Relaxed structures from a DFT study of B at the (10-12)[1-210] symmetric tilt grain boundary in hcp Ru

They can include metastable forms and reference structures, such as a clean host or a free molecule. Learned potentials proposed many of the starting structures, and made any amorphous part.

A periodic cell (1 B and 128 Ru atoms), relaxed in r2SCAN with the first 24 atoms held:
129
Lattice="5.4082 6.3328 0 -5.4082 6.3328 0 0 0 25.3881" pbc="T T T"
Ru 0 1.257 0
Ru -2.704 3.847 0
Ru 0 3.847 0
Ru 2.704 3.847 0
Ru -2.704 7.59 0
Ru 0 7.59 0
Ru 2.704 7.59 0
Ru 0 10.18 0
Ru -4.056 5.699 1.309
Ru -1.352 5.699 1.309
Ru 1.352 5.699 1.309
Ru 4.056 5.699 1.309
Ru -1.352 2.967 1.952
Ru 1.352 2.968 1.952
Ru -1.352 9.3 1.952
Ru 1.352 9.3 1.952
Ru -1.352 2.967 23.436
Ru 1.352 2.968 23.436
Ru -1.352 9.3 23.436
Ru 1.352 9.3 23.436
Ru -4.056 5.699 24.079
Ru -1.352 5.699 24.079
Ru 1.352 5.699 24.079
Ru 4.056 5.699 24.079
Ru 0.001 0.974 2.911
Ru -2.704 7.306 2.911
Ru 0 7.306 2.911
Ru 2.705 7.306 2.911
Ru -2.704 4.725 3.438
Ru 0 4.728 3.437
Ru 2.705 4.728 3.437
Ru 0.001 11.058 3.438
Ru -1.352 2.736 4.521
Ru 1.352 2.736 4.522
Ru -1.353 9.069 4.521
Ru 1.352 9.069 4.521
Ru -4.056 6.482 5.011
Ru -1.352 6.479 5.012
Ru 1.353 6.479 5.009
Ru 4.057 6.479 5.012
Ru -2.704 4.464 6.062
Ru 0.002 4.467 6.061
Ru 2.704 4.467 6.061
Ru 0.001 10.797 6.062
Ru 0.002 1.869 6.602
Ru -2.704 8.202 6.602
Ru -0.002 8.198 6.6
Ru 2.707 8.198 6.6
Ru 1.353 6.194 7.64
Ru -4.056 6.184 7.656
Ru -1.354 6.188 7.651
Ru 4.059 6.188 7.651
Ru -1.349 3.599 8.147
Ru 1.354 3.602 8.146
Ru -1.352 9.932 8.146
Ru 1.354 9.935 8.141
Ru 0.002 1.601 9.225
Ru -2.703 7.934 9.225
Ru 0.003 7.938 9.213
Ru 2.704 7.938 9.214
Ru -2.702 5.36 9.758
Ru 0.003 5.354 9.75
Ru 2.703 5.354 9.752
Ru 0 11.692 9.759
Ru 1.353 3.35 10.72
Ru -1.343 3.362 10.712
Ru -1.359 9.694 10.711
Ru 1.353 9.697 10.718
Ru 1.355 7.029 11.32
Ru -4.054 6.963 11.376
Ru -1.363 7.008 11.352
Ru 4.073 7.006 11.354
Ru -0.071 5.062 12.46
Ru 2.778 5.063 12.468
Ru 0.001 2.466 12.681
Ru -2.696 5.078 12.693
Ru -2.699 8.799 12.68
Ru 0 8.831 12.683
Ru 2.71 8.832 12.684
Ru -0.001 11.411 12.692
B 1.347 5.069 13.963
Ru -4.054 6.936 14.012
Ru -1.352 6.961 13.994
Ru 4.061 6.96 13.994
Ru 1.355 7.095 14.04
Ru 1.354 9.726 14.649
Ru 1.355 3.19 14.722
Ru -1.361 3.334 14.652
Ru -1.338 9.666 14.652
Ru -2.681 5.34 15.622
Ru -0.019 11.673 15.623
Ru -0.011 5.337 15.659
Ru 2.719 5.337 15.657
Ru -0.01 7.929 16.149
Ru 2.718 7.929 16.15
Ru -0.01 1.571 16.165
Ru -2.69 7.903 16.166
Ru -1.35 3.59 17.235
Ru -1.352 9.922 17.236
Ru 1.354 9.92 17.234
Ru 1.353 3.575 17.268
Ru -4.054 6.172 17.73
Ru 1.353 6.173 17.743
Ru -1.353 6.182 17.755
Ru 4.059 6.181 17.754
Ru 0 1.85 18.789
Ru -2.7 8.183 18.789
Ru 0.004 8.182 18.781
Ru 2.704 8.182 18.781
Ru -2.704 4.45 19.321
Ru -0.002 4.454 19.33
Ru 2.709 4.454 19.33
Ru 0.001 10.783 19.32
Ru -4.056 6.469 20.375
Ru -1.351 6.468 20.38
Ru 1.353 6.471 20.379
Ru 4.057 6.468 20.381
Ru -1.353 2.729 20.865
Ru 1.353 2.728 20.866
Ru -1.348 9.061 20.865
Ru 1.353 9.063 20.866
Ru -2.704 4.72 21.951
Ru 0.001 4.719 21.952
Ru 2.705 4.719 21.952
Ru 0.002 11.053 21.951
Ru 0.001 0.969 22.473
Ru -2.704 7.301 22.472
Ru 0.001 7.302 22.476
Ru 2.703 7.303 22.477

A periodic cell (1 B and 127 Ru atoms), relaxed in r2SCAN with the first 24 atoms held:
128
Lattice="5.4082 6.3328 0 -5.4082 6.3328 0 0 0 25.3881" pbc="T T T"
Ru 0 1.257 0
Ru -2.704 3.847 0
Ru 0 3.847 0
Ru 2.704 3.847 0
Ru -2.704 7.59 0
Ru 0 7.59 0
Ru 2.704 7.59 0
Ru 0 10.18 0
Ru -4.056 5.699 1.309
Ru -1.352 5.699 1.309
Ru 1.352 5.699 1.309
Ru 4.056 5.699 1.309
Ru -1.352 2.967 1.952
Ru 1.352 2.968 1.952
Ru -1.352 9.3 1.952
Ru 1.352 9.3 1.952
Ru -1.352 2.967 23.436
Ru 1.352 2.968 23.436
Ru -1.352 9.3 23.436
Ru 1.352 9.3 23.436
Ru -4.056 5.699 24.079
Ru -1.352 5.699 24.079
Ru 1.352 5.699 24.079
Ru 4.056 5.699 24.079
Ru 0 0.969 2.933
Ru -2.704 7.301 2.933
Ru 0 7.301 2.932
Ru 2.705 7.303 2.932
Ru -2.703 4.719 3.456
Ru 0.001 4.721 3.457
Ru 2.705 4.721 3.461
Ru 0 11.054 3.456
Ru -1.35 2.732 4.541
Ru 1.352 2.731 4.547
Ru -1.353 9.063 4.547
Ru 1.35 9.065 4.542
Ru -4.055 6.475 5.043
Ru -1.351 6.475 5.043
Ru 1.355 6.475 5.043
Ru 4.055 6.475 5.043
Ru -2.703 4.463 6.09
Ru 0.005 4.461 6.097
Ru 2.705 4.451 6.117
Ru -0.003 10.794 6.097
Ru 0.002 1.865 6.643
Ru 0 8.198 6.643
Ru 2.706 8.19 6.64
Ru -2.703 8.193 6.65
Ru -4.06 6.184 7.69
Ru -1.345 6.184 7.69
Ru 1.35 6.182 7.702
Ru 4.061 6.182 7.702
Ru -1.349 3.592 8.178
Ru 1.351 3.602 8.224
Ru -1.347 9.935 8.224
Ru 1.353 9.924 8.177
Ru 0.004 1.595 9.287
Ru -2.702 7.939 9.284
Ru 0 7.928 9.287
Ru 2.706 7.926 9.256
Ru 0.004 5.349 9.826
Ru 2.706 5.337 9.816
Ru -2.702 5.372 9.802
Ru 0 11.682 9.826
Ru -1.369 3.372 10.737
Ru 1.373 9.704 10.737
Ru 1.415 3.33 10.864
Ru -1.412 9.661 10.864
Ru -4.022 7.024 11.403
Ru -1.381 7.023 11.404
Ru 1.368 6.965 11.39
Ru 4.046 6.965 11.39
Ru -0.075 2.489 12.694
Ru 2.708 4.962 12.692
Ru -2.7 5.09 12.691
Ru 0.002 5.093 12.694
B -2.699 8.593 12.694
Ru 0.08 8.822 12.694
Ru 2.706 8.819 12.694
Ru 0.005 11.425 12.695
Ru -4.022 7.022 13.985
Ru -1.381 7.022 13.985
Ru 1.368 6.964 13.998
Ru 4.045 6.964 13.998
Ru 1.416 3.33 14.523
Ru -1.411 9.663 14.524
Ru -1.37 3.372 14.651
Ru 1.374 9.704 14.651
Ru 0.004 5.349 15.563
Ru 2.706 5.338 15.572
Ru -2.702 5.372 15.588
Ru 0 11.682 15.563
Ru 0.004 1.596 16.1
Ru -2.702 7.939 16.103
Ru 0.001 7.929 16.099
Ru 2.706 7.926 16.13
Ru -1.35 3.591 17.211
Ru 1.351 3.602 17.163
Ru -1.348 9.934 17.164
Ru 1.352 9.924 17.211
Ru -4.06 6.186 17.698
Ru -1.346 6.186 17.698
Ru 1.35 6.183 17.686
Ru 4.061 6.183 17.686
Ru 0.003 1.865 18.746
Ru -2.703 8.194 18.74
Ru 0 8.198 18.746
Ru 2.706 8.189 18.75
Ru -2.703 4.463 19.296
Ru 0.005 4.461 19.289
Ru 2.705 4.451 19.27
Ru -0.003 10.794 19.289
Ru -4.056 6.473 20.344
Ru -1.351 6.473 20.344
Ru 1.354 6.474 20.345
Ru 4.056 6.474 20.345
Ru -1.35 2.732 20.846
Ru 1.353 2.731 20.841
Ru -1.352 9.064 20.841
Ru 1.351 9.065 20.846
Ru -2.704 4.719 21.933
Ru 0.001 4.721 21.932
Ru 2.705 4.72 21.929
Ru 0 11.054 21.933
Ru 0 0.969 22.454
Ru -2.704 7.301 22.453
Ru 0.001 7.301 22.453
Ru 2.705 7.302 22.453

A periodic cell (1 B and 128 Ru atoms), relaxed in r2SCAN with the first 24 atoms held:
129
Lattice="5.4082 6.3328 0 -5.4082 6.3328 0 0 0 25.3881" pbc="T T T"
Ru 0 1.257 0
Ru -2.704 3.847 0
Ru 0 3.847 0
Ru 2.704 3.847 0
Ru -2.704 7.59 0
Ru 0 7.59 0
Ru 2.704 7.59 0
Ru 0 10.18 0
Ru -4.056 5.699 1.309
Ru -1.352 5.699 1.309
Ru 1.352 5.699 1.309
Ru 4.056 5.699 1.309
Ru -1.352 2.967 1.952
Ru 1.352 2.968 1.952
Ru -1.352 9.3 1.952
Ru 1.352 9.3 1.952
Ru -1.352 2.967 23.436
Ru 1.352 2.968 23.436
Ru -1.352 9.3 23.436
Ru 1.352 9.3 23.436
Ru -4.056 5.699 24.079
Ru -1.352 5.699 24.079
Ru 1.352 5.699 24.079
Ru 4.056 5.699 24.079
Ru -0.001 1.003 2.895
Ru -2.704 7.334 2.895
Ru 0 7.334 2.895
Ru 2.706 7.336 2.895
Ru -2.706 4.768 3.441
Ru 0.003 4.768 3.441
Ru 2.707 4.768 3.442
Ru -0.001 11.101 3.443
Ru -1.352 2.798 4.524
Ru 1.355 2.796 4.536
Ru -1.352 9.124 4.544
Ru 1.349 9.128 4.536
Ru -4.055 6.548 4.982
Ru 1.354 6.548 4.982
Ru -1.351 6.552 4.977
Ru 4.057 6.552 4.987
Ru -2.7 4.573 6.062
Ru -0.003 4.574 6.063
Ru 2.704 4.568 6.069
Ru 0.002 10.901 6.069
Ru -0.006 2.003 6.63
Ru -2.702 8.336 6.65
Ru 2.711 8.335 6.63
Ru 0 8.336 6.65
Ru -4.07 6.346 7.551
Ru -1.352 6.341 7.564
Ru 1.366 6.347 7.552
Ru 4.056 6.335 7.576
Ru -1.35 3.728 8.185
Ru 1.355 3.703 8.204
Ru -1.35 10.02 8.212
Ru 1.354 10.036 8.204
Ru 0.078 1.769 9.344
Ru 2.631 8.101 9.344
Ru -2.701 8.175 9.545
Ru 0.002 8.174 9.544
Ru 2.681 5.533 9.554
Ru -2.721 5.597 9.558
Ru 0.021 5.598 9.559
Ru 0.029 11.867 9.553
B -1.351 1.974 10.834
Ru 1.348 3.726 10.823
Ru -1.35 10.055 10.839
Ru 1.357 10.059 10.824
Ru -1.35 3.965 10.949
Ru 4.058 6.41 11.521
Ru -4.044 6.555 11.497
Ru -1.35 6.609 11.492
Ru 1.343 6.556 11.496
Ru 0.012 2.234 12.549
Ru -2.72 8.567 12.508
Ru 0.019 8.567 12.508
Ru 2.696 8.568 12.55
Ru -2.718 4.846 13.019
Ru 0.018 4.845 13.02
Ru 2.696 4.826 13.02
Ru 0.013 11.159 13.02
Ru -4.057 6.846 14.085
Ru -1.35 6.846 14.088
Ru 1.357 6.846 14.085
Ru 4.058 6.836 14.105
Ru -1.35 3.115 14.61
Ru 1.355 3.126 14.618
Ru -1.35 9.446 14.59
Ru 1.352 9.459 14.619
Ru -2.701 5.145 15.65
Ru 2.703 5.145 15.649
Ru 0.003 11.478 15.649
Ru -0.001 5.145 15.65
Ru 0.003 1.423 16.175
Ru -2.702 7.751 16.167
Ru 0.001 7.752 16.168
Ru 2.704 7.755 16.175
Ru -1.351 3.457 17.232
Ru 1.354 3.452 17.229
Ru -1.351 9.787 17.226
Ru 1.352 9.785 17.229
Ru -4.055 6.057 17.743
Ru -1.351 6.061 17.747
Ru 1.352 6.058 17.743
Ru 4.057 6.056 17.742
Ru 0 1.752 18.796
Ru -2.704 8.084 18.795
Ru 0 8.085 18.794
Ru 2.705 8.085 18.796
Ru -2.703 4.362 19.317
Ru 0 4.362 19.318
Ru 2.705 4.359 19.313
Ru 0.001 10.692 19.313
Ru -4.057 6.395 20.372
Ru -1.352 6.397 20.375
Ru 1.353 6.394 20.372
Ru 4.056 6.396 20.373
Ru -1.352 2.665 20.866
Ru 1.352 2.665 20.866
Ru -1.352 8.997 20.865
Ru 1.352 8.998 20.866
Ru -2.705 4.672 21.941
Ru 0 4.672 21.941
Ru 2.704 4.672 21.94
Ru 0 11.004 21.94
Ru 0 0.942 22.472
Ru -2.704 7.274 22.472
Ru 0.001 7.275 22.472
Ru 2.705 7.275 22.472

A periodic cell (1 B and 127 Ru atoms), relaxed in r2SCAN with the first 24 atoms held:
128
Lattice="5.4082 6.3328 0 -5.4082 6.3328 0 0 0 25.3881" pbc="T T T"
Ru 0 1.257 0
Ru -2.704 3.847 0
Ru 0 3.847 0
Ru 2.704 3.847 0
Ru -2.704 7.59 0
Ru 0 7.59 0
Ru 2.704 7.59 0
Ru 0 10.18 0
Ru -4.056 5.699 1.309
Ru -1.352 5.699 1.309
Ru 1.352 5.699 1.309
Ru 4.056 5.699 1.309
Ru -1.352 2.967 1.952
Ru 1.352 2.968 1.952
Ru -1.352 9.3 1.952
Ru 1.352 9.3 1.952
Ru -1.352 2.967 23.436
Ru 1.352 2.968 23.436
Ru -1.352 9.3 23.436
Ru 1.352 9.3 23.436
Ru -4.056 5.699 24.079
Ru -1.352 5.699 24.079
Ru 1.352 5.699 24.079
Ru 4.056 5.699 24.079
Ru -0.005 1.002 2.913
Ru -2.704 7.335 2.899
Ru 0.006 7.335 2.913
Ru 2.705 7.327 2.938
Ru -2.703 4.76 3.456
Ru 0.002 4.769 3.457
Ru 2.705 4.765 3.469
Ru 0 11.102 3.458
Ru -1.347 2.793 4.563
Ru 1.349 2.796 4.554
Ru -1.349 9.129 4.554
Ru 1.347 9.126 4.562
Ru -4.055 6.546 4.988
Ru -1.351 6.546 4.988
Ru 1.35 6.56 5.043
Ru 4.061 6.56 5.043
Ru -2.703 4.569 6.074
Ru 0 4.568 6.102
Ru 2.705 4.583 6.104
Ru 0.002 10.901 6.102
Ru 0.002 2.006 6.693
Ru 0.002 8.339 6.693
Ru 2.706 8.322 6.683
Ru -2.703 8.358 6.674
Ru -4.039 6.353 7.557
Ru -1.367 6.353 7.556
Ru 1.415 6.335 7.696
Ru 3.995 6.333 7.697
Ru -1.357 3.7 8.214
Ru 1.377 3.734 8.226
Ru 1.362 10.032 8.214
Ru -1.372 10.066 8.226
B 2.706 5.402 9.515
Ru 2.708 8.037 9.455
Ru 0.009 1.868 9.556
Ru -2.702 5.597 9.557
Ru -0.078 5.596 9.555
Ru -2.7 8.204 9.57
Ru -0.002 8.201 9.556
Ru 0.083 11.929 9.555
Ru -1.378 3.749 10.812
Ru 1.395 3.858 10.806
Ru 1.381 10.082 10.813
Ru -1.391 10.192 10.806
Ru 1.412 6.532 11.361
Ru 4.001 6.532 11.362
Ru -4.033 6.588 11.48
Ru -1.371 6.588 11.48
Ru 0.002 2.236 12.418
Ru -2.702 8.591 12.442
Ru 0.002 8.569 12.418
Ru 2.706 8.565 12.449
Ru 0.004 4.835 12.936
Ru 2.707 4.84 12.942
Ru 0.002 11.167 12.935
Ru -2.701 4.835 12.968
Ru -4.054 6.844 14.039
Ru -1.349 6.844 14.039
Ru 1.352 6.85 13.999
Ru 4.061 6.849 13.999
Ru -1.346 3.117 14.53
Ru 1.349 3.121 14.538
Ru 1.35 9.45 14.53
Ru -1.344 9.454 14.538
Ru -2.702 5.146 15.591
Ru 2.705 5.15 15.584
Ru 0.002 5.153 15.588
Ru 0 11.486 15.587
Ru -0.001 1.427 16.116
Ru 2.707 7.748 16.099
Ru -2.702 7.76 16.119
Ru 0.005 7.759 16.116
Ru -1.351 3.457 17.174
Ru 1.354 3.457 17.174
Ru -1.351 9.789 17.175
Ru 1.353 9.79 17.175
Ru -4.056 6.06 17.7
Ru -1.35 6.06 17.701
Ru 1.353 6.059 17.696
Ru 4.057 6.058 17.696
Ru 0 1.753 18.755
Ru -2.704 8.085 18.755
Ru 0.001 8.086 18.754
Ru 2.704 8.085 18.752
Ru -2.703 4.361 19.279
Ru 0 4.359 19.278
Ru 2.705 4.358 19.278
Ru 0.002 10.692 19.278
Ru -4.056 6.395 20.343
Ru -1.352 6.395 20.343
Ru 1.353 6.394 20.34
Ru 4.056 6.394 20.34
Ru -1.352 2.663 20.844
Ru 1.352 2.663 20.843
Ru -1.352 8.995 20.843
Ru 1.353 8.996 20.843
Ru -2.705 4.67 21.923
Ru 0 4.669 21.922
Ru 2.704 4.669 21.921
Ru -0.001 11.001 21.922
Ru 0 0.939 22.451
Ru -2.704 7.271 22.451
Ru 0 7.271 22.452
Ru 2.704 7.272 22.451

A periodic cell (128 Ru atoms), relaxed in r2SCAN with the first 24 atoms held:
128
Lattice="5.4082 6.3328 0 -5.4082 6.3328 0 0 0 25.3881" pbc="T T T"
Ru 0 1.257 0
Ru -2.704 3.847 0
Ru 0 3.847 0
Ru 2.704 3.847 0
Ru -2.704 7.59 0
Ru 0 7.59 0
Ru 2.704 7.59 0
Ru 0 10.18 0
Ru -4.056 5.699 1.309
Ru -1.352 5.699 1.309
Ru 1.352 5.699 1.309
Ru 4.056 5.699 1.309
Ru -1.352 2.967 1.952
Ru 1.352 2.968 1.952
Ru -1.352 9.3 1.952
Ru 1.352 9.3 1.952
Ru -1.352 2.967 23.436
Ru 1.352 2.968 23.436
Ru -1.352 9.3 23.436
Ru 1.352 9.3 23.436
Ru -4.056 5.699 24.079
Ru -1.352 5.699 24.079
Ru 1.352 5.699 24.079
Ru 4.056 5.699 24.079
Ru 0 1.002 2.901
Ru -2.704 7.335 2.901
Ru 0 7.335 2.901
Ru 2.704 7.335 2.901
Ru -2.704 4.768 3.449
Ru 0.001 4.768 3.449
Ru 2.705 4.768 3.449
Ru 0.001 11.1 3.449
Ru -1.352 2.794 4.545
Ru 1.352 2.794 4.545
Ru -1.352 9.127 4.545
Ru 1.352 9.127 4.545
Ru -4.055 6.549 4.992
Ru -1.351 6.549 4.992
Ru 1.354 6.549 4.992
Ru 4.058 6.549 4.992
Ru -2.703 4.572 6.081
Ru 0.001 4.572 6.081
Ru 2.705 4.572 6.081
Ru 0.001 10.905 6.081
Ru 0.001 2.001 6.658
Ru -2.703 8.334 6.658
Ru 0.001 8.334 6.658
Ru 2.705 8.334 6.659
Ru -4.056 6.339 7.584
Ru -1.352 6.339 7.584
Ru 1.352 6.339 7.584
Ru 4.057 6.339 7.584
Ru -1.35 3.695 8.212
Ru 1.354 3.695 8.212
Ru -1.35 10.028 8.212
Ru 1.354 10.028 8.212
Ru 0.003 1.827 9.523
Ru -2.701 8.159 9.523
Ru 0.003 8.159 9.523
Ru 2.707 8.16 9.523
Ru -2.701 5.576 9.576
Ru 0.003 5.576 9.576
Ru 2.707 5.576 9.576
Ru 0.003 11.908 9.576
Ru -1.351 3.729 10.819
Ru 1.353 3.729 10.819
Ru -1.351 10.062 10.819
Ru 1.354 10.062 10.819
Ru -4.054 6.58 11.488
Ru -1.35 6.58 11.488
Ru 1.354 6.58 11.488
Ru 4.058 6.58 11.488
Ru 0.002 2.25 12.495
Ru -2.702 8.583 12.495
Ru 0.002 8.583 12.495
Ru 2.706 8.582 12.495
Ru -2.701 4.848 12.983
Ru 0.003 4.848 12.983
Ru 2.707 4.848 12.983
Ru 0.003 11.181 12.983
Ru -4.055 6.844 14.068
Ru -1.35 6.844 14.068
Ru 1.354 6.844 14.068
Ru 4.058 6.844 14.068
Ru -1.35 3.122 14.574
Ru 1.354 3.122 14.574
Ru -1.35 9.455 14.574
Ru 1.354 9.455 14.574
Ru -2.703 5.154 15.625
Ru 0.001 5.154 15.625
Ru 2.705 5.154 15.625
Ru 0.001 11.487 15.625
Ru 0.002 1.43 16.149
Ru -2.702 7.763 16.149
Ru 0.002 7.763 16.149
Ru 2.706 7.763 16.149
Ru -1.351 3.458 17.205
Ru 1.353 3.458 17.205
Ru -1.351 9.791 17.205
Ru 1.353 9.791 17.205
Ru -4.055 6.061 17.725
Ru -1.351 6.061 17.725
Ru 1.353 6.061 17.725
Ru 4.057 6.061 17.725
Ru 0 1.757 18.78
Ru -2.704 8.09 18.78
Ru 0 8.089 18.78
Ru 2.704 8.09 18.78
Ru -2.703 4.364 19.301
Ru 0.001 4.364 19.301
Ru 2.705 4.364 19.301
Ru 0.001 10.697 19.301
Ru -4.056 6.396 20.359
Ru -1.352 6.396 20.359
Ru 1.352 6.396 20.359
Ru 4.056 6.396 20.359
Ru -1.352 2.665 20.856
Ru 1.352 2.665 20.856
Ru -1.352 8.998 20.857
Ru 1.352 8.998 20.856
Ru -2.705 4.673 21.934
Ru -0.001 4.673 21.934
Ru 2.704 4.672 21.934
Ru -0.001 11.005 21.934
Ru 0 0.942 22.465
Ru -2.704 7.275 22.465
Ru 0 7.275 22.464
Ru 2.704 7.275 22.464

A periodic cell (1 B and 128 Ru atoms), relaxed in r2SCAN with the first 24 atoms held:
129
Lattice="5.4082 6.3328 0 -5.4082 6.3328 0 0 0 25.3881" pbc="T T T"
Ru 0 1.257 0
Ru -2.704 3.847 0
Ru 0 3.847 0
Ru 2.704 3.847 0
Ru -2.704 7.59 0
Ru 0 7.59 0
Ru 2.704 7.59 0
Ru 0 10.18 0
Ru -4.056 5.699 1.309
Ru -1.352 5.699 1.309
Ru 1.352 5.699 1.309
Ru 4.056 5.699 1.309
Ru -1.352 2.967 1.952
Ru 1.352 2.968 1.952
Ru -1.352 9.3 1.952
Ru 1.352 9.3 1.952
Ru -1.352 2.967 23.436
Ru 1.352 2.968 23.436
Ru -1.352 9.3 23.436
Ru 1.352 9.3 23.436
Ru -4.056 5.699 24.079
Ru -1.352 5.699 24.079
Ru 1.352 5.699 24.079
Ru 4.056 5.699 24.079
Ru 0.001 0.971 2.912
Ru -2.704 7.304 2.912
Ru 0 7.305 2.911
Ru 2.705 7.305 2.911
Ru -2.703 4.724 3.437
Ru 0 4.724 3.435
Ru 2.705 4.724 3.435
Ru 0 11.056 3.437
Ru -1.353 2.732 4.521
Ru 1.352 2.731 4.52
Ru -1.351 9.065 4.521
Ru 1.352 9.065 4.52
Ru -4.055 6.475 5.011
Ru -1.352 6.475 5.012
Ru 1.353 6.475 5.01
Ru 4.058 6.475 5.012
Ru -2.705 4.461 6.062
Ru -0.002 4.462 6.054
Ru 2.708 4.462 6.054
Ru 0.003 10.793 6.062
Ru 0 1.858 6.599
Ru -2.702 8.191 6.599
Ru 0.003 8.193 6.603
Ru 2.704 8.192 6.603
Ru 1.353 6.181 7.649
Ru -4.054 6.177 7.652
Ru -1.348 6.176 7.651
Ru 4.055 6.176 7.651
Ru -1.353 3.592 8.138
Ru 1.354 3.598 8.122
Ru -1.346 9.924 8.137
Ru 1.354 9.926 8.153
Ru 0.006 1.599 9.22
Ru -2.707 7.932 9.22
Ru 0 7.929 9.228
Ru 2.708 7.929 9.228
Ru 0.009 5.347 9.747
Ru 2.698 5.347 9.746
Ru -2.708 5.352 9.759
Ru 0.007 11.684 9.759
Ru 1.354 3.288 10.664
Ru -1.369 3.355 10.703
Ru -1.332 9.687 10.702
Ru 1.354 9.692 10.746
Ru -1.35 6.984 11.349
Ru 4.061 6.983 11.349
Ru -4.053 6.963 11.367
Ru 1.355 7.005 11.36
Ru -0.113 2.449 12.694
B 1.355 3.839 12.692
Ru -2.701 5.078 12.693
Ru -0.105 5.19 12.693
Ru 2.815 5.19 12.695
Ru -2.585 8.782 12.694
Ru -0.024 8.827 12.694
Ru 2.735 8.826 12.695
Ru 0.004 11.412 12.691
Ru -4.054 6.961 14.02
Ru -1.351 6.983 14.039
Ru 1.355 7.004 14.029
Ru 4.061 6.982 14.039
Ru 1.354 9.693 14.643
Ru 1.355 3.292 14.723
Ru -1.368 3.356 14.686
Ru -1.331 9.689 14.686
Ru 0.009 5.348 15.644
Ru 2.699 5.348 15.643
Ru -2.707 5.353 15.631
Ru 0.007 11.685 15.631
Ru 0.007 1.6 16.166
Ru -2.707 7.933 16.166
Ru 0.001 7.93 16.159
Ru 2.708 7.93 16.159
Ru 1.354 9.927 17.235
Ru -1.354 3.592 17.251
Ru 1.354 3.599 17.266
Ru -1.347 9.925 17.251
Ru -4.054 6.18 17.737
Ru -1.347 6.179 17.738
Ru 1.354 6.183 17.739
Ru 4.055 6.179 17.738
Ru 0.001 1.858 18.79
Ru -2.701 8.191 18.79
Ru 0.004 8.193 18.786
Ru 2.704 8.193 18.786
Ru -2.705 4.462 19.325
Ru -0.002 4.463 19.332
Ru 2.708 4.463 19.332
Ru 0.003 10.794 19.324
Ru -4.055 6.474 20.376
Ru -1.352 6.473 20.376
Ru 1.353 6.474 20.378
Ru 4.058 6.474 20.376
Ru -1.351 2.732 20.867
Ru 1.353 2.732 20.867
Ru -1.35 9.065 20.867
Ru 1.353 9.066 20.868
Ru -2.703 4.724 21.952
Ru 0.001 4.724 21.954
Ru 2.706 4.724 21.954
Ru 0.001 11.057 21.952
Ru 0.001 0.971 22.474
Ru -2.704 7.304 22.474
Ru 0.001 7.305 22.476
Ru 2.704 7.305 22.476

A periodic cell (1 B and 127 Ru atoms), relaxed in r2SCAN with the first 24 atoms held:
128
Lattice="5.4082 6.3328 0 -5.4082 6.3328 0 0 0 25.3881" pbc="T T T"
Ru 0 1.257 0
Ru -2.704 3.847 0
Ru 0 3.847 0
Ru 2.704 3.847 0
Ru -2.704 7.59 0
Ru 0 7.59 0
Ru 2.704 7.59 0
Ru 0 10.18 0
Ru -4.056 5.699 1.309
Ru -1.352 5.699 1.309
Ru 1.352 5.699 1.309
Ru 4.056 5.699 1.309
Ru -1.352 2.967 1.952
Ru 1.352 2.968 1.952
Ru -1.352 9.3 1.952
Ru 1.352 9.3 1.952
Ru -1.352 2.967 23.436
Ru 1.352 2.968 23.436
Ru -1.352 9.3 23.436
Ru 1.352 9.3 23.436
Ru -4.056 5.699 24.079
Ru -1.352 5.699 24.079
Ru 1.352 5.699 24.079
Ru 4.056 5.699 24.079
Ru 0.001 0.969 2.926
Ru -2.704 7.302 2.929
Ru 0.001 7.302 2.929
Ru 2.704 7.302 2.926
Ru -2.704 4.72 3.447
Ru 0.001 4.72 3.446
Ru 2.705 4.719 3.453
Ru 0 11.052 3.453
Ru -1.352 2.721 4.54
Ru 1.353 2.727 4.538
Ru -1.352 9.053 4.539
Ru 1.351 9.06 4.537
Ru -4.057 6.464 5.042
Ru -1.351 6.463 5.031
Ru 1.354 6.463 5.042
Ru 4.057 6.467 5.035
Ru -2.705 4.455 6.08
Ru 0.002 4.454 6.08
Ru 2.712 4.45 6.094
Ru -0.006 10.783 6.094
Ru -0.002 1.85 6.626
Ru -2.701 8.185 6.633
Ru -0.001 8.185 6.632
Ru 2.708 8.183 6.626
Ru 4.058 6.15 7.701
Ru -4.064 6.169 7.695
Ru -1.351 6.174 7.671
Ru 1.362 6.168 7.694
Ru -1.35 3.576 8.163
Ru 1.351 3.579 8.159
Ru -1.349 9.924 8.245
Ru 1.358 9.912 8.159
Ru 0.005 1.578 9.258
Ru -2.713 7.928 9.272
Ru 0.014 7.927 9.269
Ru 2.704 7.911 9.258
Ru -2.693 5.348 9.772
Ru -0.009 5.349 9.771
Ru 2.744 5.32 9.804
Ru -0.038 11.655 9.804
B -1.339 9.125 10.588
Ru -1.351 3.36 10.727
Ru 1.353 3.368 10.723
Ru 1.348 9.699 10.723
Ru -1.348 6.902 11.393
Ru 4.059 6.922 11.403
Ru -4.065 6.953 11.39
Ru 1.368 6.954 11.39
Ru -2.618 8.878 12.552
Ru -0.078 8.875 12.557
Ru -0.035 2.493 12.675
Ru -2.701 5.078 12.719
Ru 0.004 5.077 12.72
Ru 2.744 8.827 12.674
Ru 2.692 5.137 12.782
Ru 0.02 11.469 12.784
Ru -4.03 7.03 13.987
Ru -1.35 7.006 13.985
Ru 1.332 7.03 13.988
Ru 4.058 7.008 14.013
Ru -1.35 3.373 14.64
Ru 1.37 3.357 14.593
Ru -1.35 9.692 14.598
Ru 1.339 9.691 14.595
Ru -2.71 5.366 15.591
Ru 0.009 5.366 15.591
Ru 2.7 5.365 15.592
Ru 0.008 11.698 15.591
Ru 0.01 1.618 16.133
Ru 2.698 7.95 16.133
Ru -2.7 7.951 16.121
Ru 0 7.951 16.121
Ru -1.351 3.607 17.211
Ru 1.355 3.614 17.199
Ru -1.351 9.947 17.202
Ru 1.352 9.946 17.2
Ru -4.053 6.198 17.705
Ru -1.35 6.198 17.703
Ru 1.352 6.198 17.705
Ru 4.058 6.201 17.701
Ru 0.002 1.875 18.761
Ru -2.701 8.209 18.759
Ru 0.001 8.209 18.759
Ru 2.705 8.208 18.761
Ru -2.704 4.472 19.302
Ru 0.003 4.472 19.301
Ru 2.705 4.471 19.298
Ru 0.001 10.804 19.297
Ru -1.351 6.479 20.348
Ru -4.055 6.482 20.352
Ru 1.353 6.481 20.352
Ru 4.057 6.48 20.351
Ru 1.354 2.739 20.85
Ru -1.351 9.073 20.85
Ru -1.351 2.738 20.851
Ru 1.352 9.072 20.85
Ru -2.703 4.727 21.939
Ru 0.001 4.727 21.939
Ru 2.705 4.729 21.939
Ru 0.001 11.061 21.939
Ru 0 0.974 22.461
Ru -2.703 7.307 22.461
Ru 0 7.307 22.461
Ru 2.705 7.307 22.46
